Relaxed structures: amorphous SiO2/HfO2 with an oxide layer of 75% Ag and 25% Li

Each slab has the added oxide between SiO2 below and HfO2 above. Learned potentials melted, quenched and relaxed it. DFT then relaxed only its middle, for up to 12 steps.

A slab (Ag6Hf24Li2O100Si24), relaxed in r2SCAN:
156
Lattice="10.5 0 0 0 10.5 0 0 0 28" pbc="T T F"
O 8.038 7.598 5.196
O 9.515 9.741 5.219
O 1.297 8.131 5.281
O 1.598 0.231 5.446
O 1.614 5.299 5.399
O 8.597 4.931 5.581
O 2.584 2.646 5.695
O 6.602 9.758 5.675
Si 8.099 9.102 5.826
Si 0.568 9.525 5.779
Si 1.216 6.733 6.122
O 4.185 0.449 6.157
O 0.085 3.268 6.193
Si 1.607 3.85 6.203
Si 8.619 6.443 6.16
Si 2.69 1.112 6.278
O 10.165 6.702 6.561
Si 9.147 3.828 6.657
O 7.977 2.748 6.823
Si 5.559 10.349 6.815
O 8.351 9.051 7.438
O 0.426 9.484 7.405
O 7.773 6.522 7.533
O 2.138 6.81 7.457
O 6.371 1.012 7.562
O 2.039 4.202 7.722
O 2.243 1.185 7.848
O 9.152 0.88 8.023
Si 7.746 1.691 8.018
O 5.19 9.317 8.046
O 9.245 4.48 8.165
Si 9.56 9.828 8.193
Si 2.451 5.575 8.47
O 4.464 2.973 8.683
Si 8.066 5.465 8.713
O 4.051 5.562 8.715
O 6.657 4.666 8.792
Si 3.235 1.914 9.037
Si 5.091 4.406 9.254
O 7.54 2.172 9.544
Ag 10.374 2.246 9.472
Si 4.967 9.817 9.633
O 3.928 0.619 9.709
O 9.615 9.415 9.725
O 2.239 2.792 9.997
O 1.845 5.507 9.958
O 6.444 10.333 10.111
O 8.646 5.825 10.178
O 4.429 8.73 10.661
Si 7.158 1.126 10.774
Si 1.707 4.107 10.835
O 0.725 0.684 10.908
O 4.95 4.502 10.857
O 0.087 4.033 11.036
Si 9.929 10.292 11.086
Li 3.63 7.208 11.22
O 8.563 0.665 11.403
Si 9.575 5.309 11.44
O 6.132 1.865 11.739
Li 2.322 0.428 11.903
O 0.044 6.477 12.011
O 2.634 4.132 12.133
Si 4.194 4.684 12.316
O 10.138 9.232 12.28
O 4.064 6.211 12.738
Ag 5.207 9.017 12.738
O 8.741 4.979 12.774
O 4.067 1.16 13.239
Si 5.441 2.047 13.226
O 4.99 3.655 13.301
O 1.62 10.422 13.7
Si 0.163 9.693 13.762
Hf 9.757 6.596 13.85
O 6.702 1.829 14.226
O 9.522 0.199 14.308
O 7.941 7.114 14.329
Ag 7.163 4.386 14.388
O 0.211 8.238 14.515
O 1.385 3.001 14.63
O 6.063 8.925 14.73
Hf 2.598 1.432 14.812
Ag 3.212 6.887 14.805
Si 6.654 7.507 15.213
O 10.471 5.334 15.29
O 5.546 6.292 15.294
Hf 8.301 1.246 15.435
Si 0.329 3.697 15.619
O 4.213 2.093 15.712
O 9.413 2.918 15.67
Ag 4.935 9.632 16.407
O 1.946 0.745 16.546
Ag 0.416 9.577 16.685
O 6.676 1.134 16.84
O 2.037 7.278 16.767
O 7.076 7.417 16.821
O 8.907 0.106 16.956
O 6.76 4.045 16.992
O 1.091 4.067 17.038
Hf 5.274 2.562 17.281
Hf 5.581 5.8 17.305
Hf 0.409 6.166 17.32
O 4.138 4.399 17.483
O 9.843 7.815 17.717
O 3.774 9.642 18.156
O 9.263 5.464 18.285
O 4.5 6.988 18.345
Hf 2.392 0.579 18.515
Hf 7.832 0.699 18.508
O 3.764 2.135 18.534
Hf 2.826 7.889 18.537
O 9.061 2.293 18.585
Hf 2.491 3.847 18.587
Hf 8.06 3.92 18.633
Hf 8.096 7.503 18.576
O 1.607 5.829 18.974
O 6.8 5.828 19.024
O 7.189 9.271 19.015
O 1.346 2.303 19.11
O 6.521 2.36 19.086
O 1.402 9.363 19.112
O 2.648 0.57 20.708
O 7.899 0.57 20.712
O 2.646 4.07 20.71
O 7.898 4.07 20.714
O 2.649 7.57 20.707
O 7.9 7.569 20.712
O 0.12 0.57 20.9
O 5.371 0.57 20.904
O 0.118 4.071 20.905
O 5.368 4.068 20.904
O 0.12 7.571 20.904
O 5.373 7.569 20.903
Hf 1.234 2.321 21.191
Hf 6.486 2.32 21.197
Hf 1.234 5.821 21.191
Hf 6.485 5.818 21.195
Hf 1.236 9.32 21.189
Hf 6.487 9.319 21.194
Hf 3.899 0.568 22.294
Hf 9.151 0.568 22.295
Hf 3.897 4.067 22.295
Hf 9.149 4.069 22.298
Hf 3.899 7.569 22.291
Hf 9.149 7.57 22.297
O 2.603 2.321 22.666
O 5.045 2.319 22.721
O 7.855 2.322 22.671
O 10.297 2.318 22.718
O 2.602 5.824 22.665
O 5.043 5.817 22.717
O 7.853 5.821 22.67
O 10.296 5.82 22.719
O 2.604 9.323 22.664
O 5.045 9.318 22.717
O 7.854 9.322 22.669
O 10.297 9.32 22.717

A slab (Ag6Hf24Li2O100Si24), relaxed in r2SCAN:
156
Lattice="10.5 0 0 0 10.5 0 0 0 28" pbc="T T F"
O 3.55 8.438 5.11
O 6.117 7.909 5.172
O 8.722 7.001 5.343
O 0.806 8.001 5.305
O 2.307 5.9 5.551
Si 2.321 7.546 5.732
O 5.354 0.035 5.769
O 6.654 5.325 5.812
Si 4.986 8.916 5.797
Si 7.18 6.887 5.902
O 6.625 2.439 6.174
Si 10.06 7.42 6.209
O 7.717 10.283 6.638
Si 6.469 0.862 6.694
O 0.992 3.598 6.745
Si 6.401 3.985 6.755
Si 1.484 5.181 6.8
O 0.138 6.085 6.969
O 4.889 4.062 7.325
O 2.421 7.739 7.347
O 9.618 8.591 7.26
O 7.299 7.582 7.388
O 4.834 8.659 7.403
Si 8.091 9.01 7.625
O 7.447 4.266 7.954
O 2.571 5.163 8.026
Si 1.266 2.675 8.08
O 0.709 1.144 8.193
Si 3.432 8.661 8.197
O 2.777 10.134 8.19
O 6.251 1.048 8.319
O 2.889 2.609 8.271
Si 3.678 4.028 8.391
Si 1.5 0.041 9.099
O 7.632 9.424 9.128
O 0.794 3.52 9.385
Si 7.267 4.812 9.459
Si 6.628 0.164 9.62
O 3.635 7.983 9.627
O 0.571 9.257 9.552
O 8.58 5.645 9.899
O 6.055 5.862 9.903
O 4.139 4.176 9.958
Li 6.567 7.788 10.091
O 6.777 3.486 10.246
O 5.276 10.123 10.264
O 2.062 0.699 10.455
O 9.156 2.851 10.454
O 7.461 0.974 10.73
Si 0.106 3.412 10.835
Si 4.944 5.187 10.968
Si 7.743 2.501 11.107
Si 0.416 8.661 11.084
Si 3.274 7.714 11.188
O 9.653 7.576 11.32
Si 9.261 5.948 11.36
O 1.678 7.708 11.393
O 0.012 4.919 11.481
O 3.883 6.261 11.503
O 6.523 8.52 11.787
Si 1.388 0.853 11.948
O 0.698 2.342 11.871
Si 5.361 9.617 11.886
O 0.36 10.021 11.991
O 3.909 8.861 12.107
O 5.652 4.629 12.329
Ag 4.142 2.291 12.522
O 8.156 5.605 12.512
Li 8.163 8.465 12.511
O 7.631 2.965 12.634
O 5.462 0.404 12.793
O 2.431 0.915 13.114
Si 7.104 4.438 13.186
O 9.141 8.868 14.012
Ag 0.692 8.529 14.376
Ag 5.537 1.399 14.687
O 7.045 4.437 14.743
Ag 3.188 10.142 14.668
Ag 9.511 6.41 14.966
Ag 4.706 7.763 15.03
O 2.49 7.775 15.134
O 6.943 8.003 15.136
Si 8.08 9.194 15.183
O 7.57 0.217 15.251
O 5.794 2.39 16.606
O 0.582 5.777 16.707
O 8.725 8.921 16.691
O 5.815 5.942 16.805
O 3.449 9.881 16.796
O 0.608 2.384 16.853
O 3.075 2.447 16.875
O 8.316 2.496 16.921
O 3.084 5.724 16.934
O 8.357 5.863 16.854
O 0.87 9.409 16.923
Hf 7.041 4.188 16.969
Hf 1.856 7.463 17.035
Hf 7.05 0.814 17.19
O 6.175 9.439 17.177
Hf 1.842 0.7 17.309
Hf 1.789 4.091 17.287
Hf 7.014 7.548 17.266
Hf 4.447 2.439 18.363
Hf 9.7 2.397 18.377
Hf 4.472 5.878 18.384
Hf 9.688 5.851 18.406
Hf 9.855 9.316 18.39
Hf 4.56 9.46 18.42
O 5.615 4.113 18.485
O 0.359 7.544 18.554
O 0.344 0.639 18.689
O 8.359 0.56 18.731
O 5.588 0.8 18.664
O 0.354 4.143 18.693
O 5.564 7.598 18.705
O 3.076 7.722 18.685
O 8.287 4.192 18.802
O 3.051 0.694 18.91
O 3.059 4.105 18.889
O 8.335 7.62 18.866
O 4.206 2.402 20.516
O 9.455 2.399 20.515
O 4.207 5.891 20.515
O 9.456 5.896 20.514
O 4.21 9.392 20.51
O 9.462 9.394 20.514
O 1.676 2.394 20.705
O 6.927 2.396 20.709
O 1.677 5.893 20.706
O 6.928 5.894 20.711
O 1.682 9.395 20.713
O 6.932 9.393 20.703
Hf 2.793 0.646 20.995
Hf 8.045 0.646 20.991
Hf 2.797 4.145 20.997
Hf 8.046 4.145 20.997
Hf 2.796 7.643 20.993
Hf 8.048 7.644 20.996
Hf 0.207 2.395 22.099
Hf 5.458 2.394 22.101
Hf 0.21 5.894 22.1
Hf 5.459 5.892 22.102
Hf 0.209 9.393 22.102
Hf 5.461 9.392 22.095
O 1.353 0.646 22.524
O 4.162 0.647 22.466
O 6.603 0.641 22.516
O 9.41 0.648 22.467
O 1.357 4.142 22.523
O 6.607 4.141 22.526
O 4.163 4.152 22.475
O 9.414 4.152 22.473
O 1.358 7.642 22.522
O 4.166 7.645 22.465
O 6.608 7.646 22.523
O 9.416 7.646 22.472

A slab (Ag6Hf24Li2O100Si24), relaxed in r2SCAN:
156
Lattice="10.5 0 0 0 10.5 0 0 0 28" pbc="T T F"
O 10.174 3.996 5.133
O 0.719 6.55 5.201
O 10.313 9.225 5.294
O 7.575 3.194 5.435
O 9.475 1.37 5.525
O 2.319 4.42 5.512
O 6.128 1.006 5.611
Si 9.132 2.937 5.842
O 4.923 3.544 5.786
Si 0.816 5 5.766
Si 0.765 8.012 5.905
O 2.261 8.677 5.965
Si 6.217 2.586 6.112
O 4.152 6.164 6.054
Si 10.264 0.127 6.178
O 5.412 8.695 6.188
Si 3.755 4.588 6.285
O 3.888 0.28 6.365
O 1.303 0.606 6.394
Si 5.433 10.312 6.506
Si 2.505 10.096 6.767
Si 4.936 7.294 6.931
O 9.269 3.171 7.446
O 0.504 5.069 7.364
O 6.242 6.45 7.378
O 0.287 7.834 7.449
O 9.679 10.195 7.641
O 6.409 2.52 7.738
O 3.454 4.271 7.848
O 8.171 8.088 7.799
O 6.099 10.469 7.989
Si 9.75 4.507 8.231
O 4.032 7.667 8.235
Si 9.619 8.668 8.199
O 8.523 5.543 8.357
Si 7.463 6.754 8.37
O 2.544 9.824 8.359
Si 6.594 1.3 8.799
Si 2.194 4.252 9.06
O 8.128 1.119 9.219
Si 3.339 8.717 9.268
O 0.434 4.22 9.403
O 2.537 2.79 9.604
O 9.765 8.742 9.795
O 0.36 1.342 9.862
O 6.903 6.795 9.863
O 5.539 1.347 10.055
O 2.634 5.4 10.116
Si 9.289 1.539 10.29
O 2.31 7.946 10.259
O 4.502 9.339 10.267
Si 1.757 1.805 10.618
O 2.924 0.685 10.847
O 8.861 2.992 10.806
Si 4.522 0.384 10.919
Si 2.256 6.58 11.142
Si 9.122 9.27 11.193
O 9.128 0.358 11.44
Si 7.337 7.075 11.399
O 7.62 8.704 11.382
O 0.806 6.338 11.842
O 8.778 6.383 11.752
Li 4.86 8.004 11.961
O 1.401 2.419 12.06
Ag 10.399 4.098 12.056
O 10.056 8.631 12.345
O 5.05 0.391 12.436
O 3.337 6.66 12.355
O 6.162 6.681 12.367
Ag 7.719 2.588 12.559
Si 10.026 7.022 12.619
Ag 0.823 0.848 13.285
Ag 6.191 4.951 13.64
O 4.102 8.7 13.664
Si 3.307 7.309 13.896
O 7.324 1.103 14.042
O 9.794 6.767 14.168
O 1.785 7.569 14.284
O 6.851 8.992 14.346
Hf 5.271 10.178 14.292
Li 8.786 9.934 14.396
O 0.326 9.971 14.737
O 4.107 6.446 15.005
O 6.217 3.299 15.189
Si 6.977 1.857 15.409
O 3.408 0.437 15.634
Ag 10.094 3.898 15.603
Hf 0.422 7.669 15.734
O 7.126 5.861 15.892
Hf 7.228 7.793 15.879
O 5.831 0.831 15.999
Hf 1.432 0.34 16.125
O 8.993 8.687 16.126
O 8.262 2.1 16.393
O 5.347 8.537 16.543
O 0.69 2.142 16.577
O 10.118 5.943 16.599
O 2.083 7.172 16.933
Hf 6.321 4.362 16.954
Hf 3.993 6.907 17.002
O 0.583 9.309 17.194
Hf 4.224 1.437 17.348
O 4.741 5.214 17.579
O 3.125 3.063 17.714
O 6.026 2.522 17.911
O 7.517 7.947 17.994
O 2.309 0.675 18.067
O 7.897 4.25 18.208
Hf 9.24 9.277 18.162
O 7.492 0.049 18.262
Hf 8.014 1.981 18.408
Hf 1.435 2.43 18.416
Hf 9.403 5.595 18.357
Hf 5.935 9.139 18.426
Ag 2.227 8.675 18.714
O 4.831 0.284 18.849
O 9.857 0.743 18.828
O 10.452 3.957 18.867
O 9.956 7.5 18.909
O 4.722 7.628 18.889
O 3.382 2.251 20.51
O 8.633 2.253 20.514
O 3.374 5.737 20.513
O 8.624 5.737 20.515
O 3.381 9.24 20.512
O 8.633 9.24 20.513
O 0.657 2.242 20.704
O 5.908 2.246 20.707
O 0.65 5.739 20.709
O 5.9 5.745 20.714
O 0.657 9.237 20.701
O 5.903 9.242 20.708
Hf 4.792 0.495 20.996
Hf 10.043 0.489 20.995
Hf 4.787 3.993 20.999
Hf 10.033 3.989 21
Hf 4.787 7.492 21
Hf 10.038 7.488 20.997
Hf 2.124 2.242 22.092
Hf 7.375 2.245 22.097
Hf 2.119 5.737 22.096
Hf 7.37 5.742 22.1
Hf 2.123 9.237 22.092
Hf 7.373 9.242 22.094
O 0.976 0.487 22.519
O 3.415 0.494 22.461
O 6.226 0.493 22.522
O 8.666 0.494 22.461
O 0.969 3.989 22.526
O 3.41 3.991 22.47
O 6.219 3.993 22.529
O 8.66 3.993 22.476
O 0.972 7.49 22.525
O 3.411 7.49 22.467
O 6.222 7.497 22.53
O 8.663 7.49 22.465

A slab (Ag6Hf24Li2O100Si24), relaxed in r2SCAN:
156
Lattice="10.5 0 0 0 10.5 0 0 0 28" pbc="T T F"
O 3.506 0.895 5.173
O 6.03 0.002 5.3
O 0.724 1.404 5.323
O 8.492 1.073 5.401
O 3.828 8.836 5.612
Si 4.524 10.298 5.836
Si 2.151 1.126 6.056
Si 7.138 0.727 6.246
Si 9.848 1.529 6.18
O 7.426 4.479 6.229
O 1.508 7.546 6.173
O 4.62 3.964 6.285
O 1.972 4.996 6.382
O 9.909 5.659 6.463
O 9.697 3.078 6.587
Si 2.565 8.672 6.656
O 6.497 2.115 6.816
Si 0.924 6.165 6.848
O 1.912 10.171 6.778
Si 6.124 3.7 6.888
Si 8.919 4.444 6.935
O 2.488 2.455 6.952
Si 3.104 3.962 6.952
O 7.571 10.186 7.429
O 4.598 0.019 7.474
O 9.974 0.565 7.494
O 3.237 8.404 8.131
Si 8.942 10.105 8.312
O 6.092 4.233 8.431
O 3.309 4.565 8.418
O 0.801 6.593 8.417
O 9.435 8.549 8.546
O 8.658 4.427 8.554
Si 4.135 9.627 8.759
Si 7.288 4.835 9.354
Si 10.444 7.548 9.448
O 5.461 8.788 9.402
O 6.991 6.439 9.547
Ag 1.504 0.836 9.633
O 4.407 6.47 9.643
O 8.471 0.214 9.734
O 3.635 0.191 9.83
Si 3.527 5.168 9.849
Si 5.697 7.309 10.045
O 9.702 6.398 10.336
O 0.759 8.458 10.526
O 2.174 5.622 10.609
O 7.289 4.04 10.746
Li 4.759 1.577 10.801
O 4.272 4.048 10.76
Si 7.968 0.525 11.246
O 0.333 0.392 11.422
O 6.43 0.936 11.569
O 8.766 1.92 11.649
O 5.703 7.392 11.684
Ag 4.361 9.556 11.82
Si 9.711 5.995 11.905
Si 0.88 9.444 11.903
Si 8.143 3.387 11.973
O 8.109 9.631 12.119
O 9.368 4.441 12.199
Si 2.149 5.811 12.23
Si 4.156 3.935 12.397
O 8.597 6.971 12.54
O 0.656 6.223 12.617
O 2.29 9.499 12.599
O 4.416 2.407 12.687
O 3.288 6.87 12.706
O 2.64 4.365 12.789
O 5.141 5.106 13.038
Si 4.898 6.739 12.968
Ag 0.934 1.715 13.085
Si 8.77 8.495 13.07
O 10.336 8.888 13.097
O 7.217 3.209 13.264
Hf 6.008 1.561 13.711
O 4.87 10.369 13.968
Li 2.933 10.325 14.152
O 5.419 7.486 14.281
O 8.101 8.387 14.559
O 7.246 0.388 14.813
Ag 9.499 0.506 14.754
O 1.109 3.894 14.843
Ag 6.869 4.787 14.901
O 2.013 1.264 14.955
Hf 6.019 9.257 15.122
O 5.385 2.505 15.375
O 9.634 5.934 15.404
O 9.121 3.237 15.452
Si 10.249 4.443 15.451
Hf 1.909 2.54 16.318
Hf 8.736 7.528 16.401
O 4.443 9.343 16.561
O 6.85 6.097 16.836
O 10.146 8.877 16.757
O 3.506 3.999 16.885
O 7.183 8.844 16.914
O 0.199 4.168 17.083
Hf 5.143 2.663 17.246
O 0.44 1.486 17.363
Hf 9.123 2.625 17.373
O 7.177 3.327 17.395
Ag 5.133 7.303 17.351
O 3.351 1.519 17.483
O 8.612 0.832 17.99
O 5.689 0.956 18.221
O 9.032 6.382 18.177
Hf 0.012 10.118 18.249
Hf 3.829 10.217 18.243
O 1.922 6.44 18.263
Hf 7.285 5.026 18.442
Hf 3.34 5.09 18.521
Hf 7.14 10.046 18.527
Hf 0.255 5.457 18.633
O 1.921 9.571 18.789
O 5.323 4.247 18.893
O 9.025 3.91 19.017
O 1.848 3.952 19.069
O 5.369 9.015 19.074
O 8.917 9.107 19.103
O 0.158 5.137 20.649
O 3.643 5.138 20.649
O 7.148 5.137 20.645
O 0.157 10.389 20.653
O 3.652 10.386 20.657
O 7.155 10.387 20.658
O 3.655 2.61 20.849
O 7.159 2.612 20.847
O 0.151 7.863 20.844
O 7.152 7.861 20.841
O 0.157 2.611 20.851
O 3.651 7.862 20.85
Hf 1.905 3.728 21.137
Hf 5.405 3.727 21.131
Hf 8.909 3.726 21.134
Hf 1.901 8.979 21.137
Hf 5.402 8.979 21.141
Hf 8.903 8.979 21.137
Hf 0.157 1.14 22.241
Hf 3.656 1.142 22.24
Hf 7.158 1.144 22.24
Hf 0.151 6.393 22.234
Hf 3.648 6.389 22.234
Hf 7.15 6.391 22.23
O 1.902 5.099 22.611
O 5.398 5.098 22.6
O 8.902 5.101 22.601
O 1.904 10.348 22.612
O 5.405 10.349 22.614
O 8.91 10.348 22.61
O 1.908 2.291 22.668
O 5.409 2.291 22.66
O 8.906 2.292 22.667
O 1.897 7.541 22.664
O 5.403 7.539 22.662
O 8.899 7.541 22.661

A slab (Ag6Hf24Li2O100Si24), relaxed in r2SCAN:
156
Lattice="10.5 0 0 0 10.5 0 0 0 28" pbc="T T F"
O 3.889 1.062 5.24
O 4.682 3.587 5.156
O 5.248 6.187 5.234
O 7.399 4.626 5.268
O 4.439 8.883 5.33
O 2.062 2.992 5.593
O 0.279 1.008 5.673
Si 5.783 4.693 5.652
O 9.86 3.636 5.844
Si 3.622 2.554 5.879
O 8.658 9.953 5.929
O 9.553 6.292 6.002
Si 5.192 7.603 6.029
Si 4.602 10.347 6.038
O 6.201 0.14 6.205
Si 0.587 2.57 6.165
Si 8.778 4.847 6.169
O 6.732 8.081 6.306
O 0.325 8.695 6.44
Si 10.162 10.208 6.47
Si 7.301 9.563 6.708
Si 10.303 7.266 7.094
O 5.727 4.439 7.244
O 4.367 7.405 7.399
O 3.867 2.398 7.499
O 4.069 10.345 7.583
O 8.222 4.952 7.715
O 1.017 6.368 7.71
O 0.714 2.523 7.781
O 10.142 0.188 8.024
O 9.318 7.638 8.338
O 7.586 9.566 8.311
Si 6.739 4.906 8.402
Si 4.22 1.172 8.525
Si 10.347 1.604 8.792
O 3.334 5.638 8.831
Si 4.479 6.776 8.872
O 6.012 6.223 8.984
O 8.913 2.283 9.135
Li 2.122 3.194 9.14
Si 1.736 5.969 9.133
O 5.639 1.259 9.249
Si 8.506 8.639 9.315
O 6.824 3.835 9.588
O 3.087 1.247 9.679
O 1.331 4.651 9.92
O 1.68 7.415 9.922
O 0.631 1.586 10.183
O 4.219 7.665 10.193
Si 8.011 3.012 10.294
O 9.458 9.569 10.281
O 7.673 7.788 10.407
Si 6.042 0.9 10.801
O 6.329 9.853 10.897
Si 2.809 7.959 10.959
O 2.85 9.562 11.139
Si 3.228 0.602 11.194
O 7.276 1.859 11.19
O 8.866 4.02 11.201
O 4.679 1.101 11.7
Si 6.904 8.53 11.669
Si 0.593 1.656 11.803
Si 9.596 9.562 11.906
Ag 2.693 4.663 12.046
O 2.134 1.266 12.182
O 0.148 5.824 12.158
O 10.064 0.56 12.356
O 0.455 3.135 12.376
Si 9.889 4.405 12.411
O 2.399 7.251 12.37
O 0.165 8.494 12.421
O 5.905 7.699 12.514
O 8.156 9.224 12.576
Si 0.827 7.104 12.937
Ag 3.047 2.396 13.866
O 9.271 4.4 13.855
Ag 6.967 6.718 14.096
O 6.409 4.388 14.24
O 3.351 4.721 14.168
O 0.749 6.893 14.507
Ag 8.198 9.551 14.93
Li 1.863 5.376 15.01
Hf 8.001 3.827 15.313
O 4.55 2.192 15.403
Hf 4.831 4.202 15.424
O 8.178 1.931 15.503
O 8.433 7.199 15.64
Hf 10.421 6.957 16.508
Ag 10.415 1.353 16.737
O 6.514 3.541 16.741
O 8.94 4.982 16.834
O 1.447 5.628 16.789
O 5.479 5.768 16.794
Ag 3.474 6.828 16.849
O 8.483 10.338 16.933
O 5.407 0.157 17.005
O 2.142 0.634 16.997
O 0.934 8.49 17.1
Hf 3.896 1.575 17.238
Hf 7.117 1.456 17.299
O 3.547 3.654 17.305
Hf 7.381 6.586 17.299
O 9.148 7.472 18.076
O 0.538 3.15 18.192
O 6.706 8.188 18.181
O 3.568 8.469 18.292
O 8.379 2.392 18.432
Hf 1.914 9.708 18.393
O 5.413 2.298 18.488
Hf 5.376 4.266 18.549
Hf 1.889 4.572 18.473
Hf 8.783 9.382 18.625
Hf 5.248 9.47 18.641
Hf 9.275 4.068 18.661
O 7.214 5.271 18.961
O 7.125 0.105 19.111
O 3.643 0.377 19.089
O 0.061 10.346 19.065
O 3.719 5.358 19.151
O 0.216 5.53 19.152
O 1.911 4.23 20.747
O 5.41 4.23 20.747
O 8.905 4.231 20.75
O 1.921 9.48 20.744
O 5.422 9.479 20.748
O 8.916 9.482 20.744
O 1.913 1.509 20.937
O 5.415 1.508 20.944
O 8.913 1.512 20.941
O 1.914 6.758 20.942
O 5.417 6.759 20.944
O 8.915 6.759 20.942
Hf 0.163 0.397 21.223
Hf 3.664 0.395 21.227
Hf 7.165 0.395 21.23
Hf 0.163 5.646 21.23
Hf 3.664 5.646 21.228
Hf 7.164 5.644 21.232
Hf 1.911 2.981 22.331
Hf 5.411 2.983 22.333
Hf 8.911 2.982 22.334
Hf 1.917 8.233 22.329
Hf 5.419 8.232 22.334
Hf 8.918 8.232 22.331
O 0.156 4.277 22.704
O 3.659 4.28 22.705
O 7.154 4.277 22.708
O 0.167 9.528 22.697
O 3.669 9.531 22.705
O 7.17 9.528 22.707
O 0.163 1.834 22.754
O 3.659 1.837 22.753
O 7.162 1.835 22.758
O 0.168 7.086 22.758
O 3.666 7.089 22.753
O 7.168 7.085 22.759

A slab (Ag6Hf24Li2O100Si24), relaxed in r2SCAN:
156
Lattice="10.5 0 0 0 10.5 0 0 0 28" pbc="T T F"
O 6.337 0.711 5.139
O 6.951 3.549 5.069
O 4.456 2.57 5.44
O 8.089 6.135 5.395
O 9.718 8.455 5.452
Si 6.037 2.273 5.58
O 7.079 8.586 5.621
O 1.895 8.942 5.603
O 0.237 0.528 5.746
Si 7.242 4.876 6.041
Si 8.378 7.651 5.987
Si 0.393 9.435 6.045
O 2.039 2.406 6.076
O 3.613 6.975 6.13
O 4.548 9.423 6.11
Si 6.135 9.835 6.06
O 5.799 5.492 6.435
Si 3.227 8.515 6.458
O 9.952 2.892 6.567
Si 0.662 1.818 6.652
Si 3.451 2.865 6.695
O 3.433 4.455 6.977
Si 4.321 5.8 7.001
O 6.229 2.314 7.178
O 8.01 4.345 7.386
O 8.595 7.397 7.574
O 6.647 10.227 7.558
O 0.296 9.447 7.658
Si 8.977 3.139 7.85
O 2.76 8.645 8.032
O 3.767 2.085 8.113
Si 6.831 1.205 8.179
O 0.946 1.65 8.263
O 8.358 1.677 8.281
O 4.397 6.359 8.497
Si 1.286 8.733 8.72
O 0.512 7.299 8.896
Si 9.327 7.455 9.039
O 9.842 3.41 9.21
O 5.962 1.303 9.525
Si 4.396 1.738 9.569
O 9.267 9.01 9.65
Si 0.362 2.189 9.71
Li 2.61 4.004 10.043
O 8.752 6.369 10.01
O 3.63 0.418 10.145
Si 3.868 6.524 10.052
O 1.419 9.451 10.233
O 2.505 5.782 10.27
O 10.087 0.93 10.44
O 4.354 3.158 10.365
O 3.807 8.164 10.461
Ag 0.276 5.426 10.642
O 1.472 2.764 10.663
Si 10.09 9.866 10.731
O 5.056 5.74 10.921
Si 3.12 9.567 10.869
Li 7.336 5.847 11.036
Si 5.037 4.175 11.514
O 6.664 3.927 11.557
O 9.797 9.349 12.172
O 3.11 9.863 12.441
O 9.049 4.143 12.568
O 4.232 3.933 12.846
Ag 2.056 2.776 12.888
Si 7.474 3.841 13.001
O 1.03 5.344 13.044
O 2.546 7.53 13.194
O 9.249 6.687 13.263
Si 9.904 5.236 13.441
O 7.17 2.456 13.699
O 6.993 5.124 13.841
Si 2.535 9.078 13.771
Hf 9.92 8.469 13.974
Si 1.786 6.401 14.082
O 1.064 9.616 14.067
Ag 7.961 0.668 14.299
Ag 4.942 5.695 14.366
O 10.07 4.545 14.913
O 0.641 7.151 14.919
Ag 5.252 2.987 14.989
O 1.684 2.571 15.126
O 2.837 5.72 15.112
O 3.374 9.127 15.136
O 8.492 9.285 15.071
Si 0.372 3.33 15.648
Ag 7.409 5.629 16.037
O 9.661 2.46 16.251
O 4.03 0.603 16.945
O 3.926 3.823 16.893
O 6.676 7.594 16.903
O 6.727 0.483 16.984
O 6.814 3.615 17.014
O 1.133 4.077 16.979
Hf 7.949 9.157 17.043
Hf 2.807 9.383 17.034
O 1.511 0.457 17.071
Hf 2.734 5.536 17.148
Hf 2.841 2.148 17.297
O 2.018 7.453 17.252
Hf 8.057 2.024 17.448
O 9.589 8.188 17.473
O 9.078 0.195 17.821
O 4.385 5.909 18.169
O 4.322 9.024 18.355
Hf 5.409 0.438 18.526
Hf 5.521 3.966 18.485
Hf 0.284 0.603 18.649
O 9.628 5.741 18.57
Hf 0.409 7.351 18.577
Hf 5.711 7.394 18.61
Hf 0.05 4.091 18.748
O 4.304 2.223 18.788
O 9.48 2.416 18.883
O 1.592 2.254 18.989
O 1.682 5.558 19.028
O 6.851 9.208 19.032
O 6.792 2.124 19.097
O 6.688 5.639 19.134
O 1.32 9.27 19.051
O 0.398 0.451 20.721
O 5.647 0.451 20.728
O 0.398 3.951 20.722
O 5.647 3.95 20.728
O 5.648 7.45 20.727
O 0.399 7.45 20.723
O 2.925 0.446 20.923
O 8.173 0.446 20.923
O 2.925 3.946 20.921
O 8.174 3.947 20.922
O 2.927 7.446 20.919
O 8.176 7.445 20.924
Hf 1.813 2.196 21.206
Hf 7.062 2.196 21.212
Hf 1.813 5.696 21.205
Hf 7.062 5.696 21.212
Hf 1.814 9.196 21.207
Hf 7.063 9.195 21.212
Hf 4.398 0.445 22.312
Hf 9.651 0.445 22.307
Hf 4.397 3.945 22.312
Hf 9.65 3.946 22.308
Hf 4.398 7.444 22.311
Hf 9.651 7.444 22.309
O 0.445 2.197 22.678
O 3.253 2.197 22.734
O 5.694 2.198 22.686
O 8.505 2.196 22.734
O 0.446 5.699 22.68
O 3.252 5.695 22.733
O 5.694 5.699 22.686
O 8.505 5.695 22.736
O 0.445 9.2 22.68
O 3.253 9.195 22.734
O 5.694 9.198 22.684
O 8.505 9.195 22.735
